Relaxed structures from a DFT study of these cases:
- Ru in place of one Si atom in the top plane of the Mo/Si-terminated tetragonal MoSi2(110) surface
- Ru in place of one Si atom 2.3 Å below the Mo/Si-terminated tetragonal MoSi2(110) surface
- Ru in place of one Si atom 4.5 Å below the Mo/Si-terminated tetragonal MoSi2(110) surface

They can include metastable forms, forms that only their symmetry keeps from distorting, and reference structures, such as a clean host or a free molecule. Many lattices were held, and may come from another functional. Learned potentials proposed many of the starting structures, and made any amorphous part.

A slab (18 Mo, 1 Ru and 35 Si atoms), relaxed in rev-vdW-DF2 with the first 18 atoms held:
54
Lattice="7.8727 0 0 -3.9298 6.8142 0 0 0 24.9" pbc="T T F"
Si -0.647 1.121 5.5
Mo 1.969 1.136 5.5
Si 4.585 1.15 5.5
Mo -1.965 3.407 5.5
Si 0.651 3.421 5.5
Si 3.292 3.393 5.5
Si -3.283 5.693 5.5
Si -0.642 5.664 5.5
Mo 1.974 5.678 5.5
Mo 0 0 7.773
Si 2.616 0.014 7.773
Si -1.318 2.286 7.773
Si 1.322 2.257 7.773
Mo 3.938 2.271 7.773
Si -2.612 4.529 7.773
Mo 0.004 4.543 7.773
Si 2.62 4.557 7.773
Si 1.327 6.8 7.773
Si -0.647 1.122 10.05
Mo 1.971 1.136 10.036
Si 4.586 1.147 10.047
Mo -1.965 3.408 10.038
Si 0.653 3.419 10.048
Si 3.29 3.397 10.049
Si -0.645 5.668 10.049
Mo 1.973 5.677 10.036
Si -3.281 5.689 10.052
Si 2.615 0.007 12.322
Si -1.315 2.279 12.312
Si 1.316 2.262 12.319
Mo 3.942 2.27 12.304
Si -2.615 4.534 12.337
Mo 0.003 4.539 12.304
Si 2.627 4.554 12.322
Mo -3.929 6.812 12.308
Si 1.326 6.808 12.319
Si -0.653 1.133 14.608
Mo 1.963 1.143 14.552
Si 4.58 1.139 14.594
Mo -1.973 3.422 14.583
Si 0.663 3.42 14.594
Si 3.276 3.414 14.605
Si -0.653 5.688 14.605
Mo 1.97 5.687 14.552
Si -3.271 5.671 14.659
Mo 3.958 2.34 16.729
Mo -0.064 4.56 16.729
Si 1.322 2.262 16.85
Mo -3.919 6.795 16.787
Si 2.603 0.041 16.941
Si -1.33 2.307 16.913
Si 2.603 4.583 16.942
Si 1.323 6.803 16.85
Ru -2.624 4.549 17.042

A slab (18 Mo, 1 Ru and 35 Si atoms), relaxed in rev-vdW-DF2 with the first 18 atoms held:
54
Lattice="7.8727 0 0 -3.9298 6.8142 0 0 0 24.9" pbc="T T F"
Si -0.647 1.121 5.5
Mo 1.969 1.136 5.5
Si 4.585 1.15 5.5
Mo -1.965 3.407 5.5
Si 0.651 3.421 5.5
Si 3.292 3.393 5.5
Si -3.283 5.693 5.5
Si -0.642 5.664 5.5
Mo 1.974 5.678 5.5
Mo 0 0 7.773
Si 2.616 0.014 7.773
Si -1.318 2.286 7.773
Si 1.322 2.257 7.773
Mo 3.938 2.271 7.773
Si -2.612 4.529 7.773
Mo 0.004 4.543 7.773
Si 2.62 4.557 7.773
Si 1.327 6.8 7.773
Mo 1.97 1.135 10.043
Si 4.589 1.146 10.05
Si 7.223 1.124 10.044
Mo -1.961 3.406 10.035
Si 0.653 3.418 10.044
Si 3.292 3.397 10.044
Si -0.645 5.669 10.05
Mo 1.972 5.674 10.035
Si 4.591 5.687 10.05
Mo 7.866 0.001 12.3
Si 1.321 2.26 12.329
Mo 3.941 2.278 12.3
Si 6.56 2.275 12.313
Si -2.61 4.537 12.329
Si 2.627 4.547 12.313
Mo -0.002 4.553 12.318
Si -1.304 6.813 12.332
Si 1.318 6.803 12.329
Mo 5.908 3.372 14.549
Mo 2.004 5.661 14.549
Si 4.603 1.121 14.602
Si 7.209 1.113 14.622
Mo 1.959 1.154 14.583
Si 3.308 3.404 14.622
Si 0.634 3.451 14.574
Si 4.606 5.663 14.602
Ru -0.715 5.791 14.763
Mo 3.951 2.259 16.752
Mo -0.002 4.555 16.752
Mo 3.948 6.798 16.752
Si 1.326 2.251 16.861
Si 6.534 2.292 16.921
Si 5.27 4.491 16.899
Si 2.626 4.578 16.921
Si 1.355 6.774 16.899
Si 2.596 0.049 17.024

A slab (18 Mo, 1 Ru and 35 Si atoms), relaxed in rev-vdW-DF2 with the first 18 atoms held:
54
Lattice="7.8727 0 0 -3.9298 6.8142 0 0 0 24.9" pbc="T T F"
Si -0.647 1.121 5.5
Mo 1.969 1.136 5.5
Si 4.585 1.15 5.5
Mo -1.965 3.407 5.5
Si 0.651 3.421 5.5
Si 3.292 3.393 5.5
Si -3.283 5.693 5.5
Si -0.642 5.664 5.5
Mo 1.974 5.678 5.5
Mo 0 0 7.773
Si 2.616 0.014 7.773
Si -1.318 2.286 7.773
Si 1.322 2.257 7.773
Mo 3.938 2.271 7.773
Si -2.612 4.529 7.773
Mo 0.004 4.543 7.773
Si 2.62 4.557 7.773
Si 1.327 6.8 7.773
Mo 1.961 1.143 10.034
Mo -1.968 3.418 10.034
Si 0.646 3.417 10.05
Si -3.277 5.695 10.05
Mo 1.967 5.689 10.042
Si 4.591 1.14 10.058
Si 7.216 1.123 10.058
Si 3.286 3.403 10.051
Si -0.639 5.674 10.058
Mo 0.027 0.002 12.314
Si 1.314 2.267 12.337
Mo 3.919 2.305 12.321
Si 6.559 2.259 12.326
Si -2.616 4.541 12.338
Mo -0.011 4.52 12.314
Si 2.589 4.612 12.328
Si -1.293 6.812 12.326
Ru 5.174 0.128 12.383
Si -0.637 1.106 14.627
Mo 1.963 1.136 14.583
Mo -1.962 3.412 14.583
Si 0.653 3.411 14.636
Si 3.29 3.396 14.64
Si -0.634 5.648 14.627
Si -3.275 5.686 14.636
Mo 1.983 5.662 14.596
Si 4.587 1.146 14.663
Mo 3.943 2.263 16.779
Mo 0.017 4.528 16.788
Mo 3.95 6.796 16.788
Si 2.609 0.019 16.891
Si 1.334 2.228 16.91
Si -1.319 2.294 16.891
Si -2.592 4.504 16.91
Si 2.62 4.557 16.924
Si 1.347 6.765 16.919
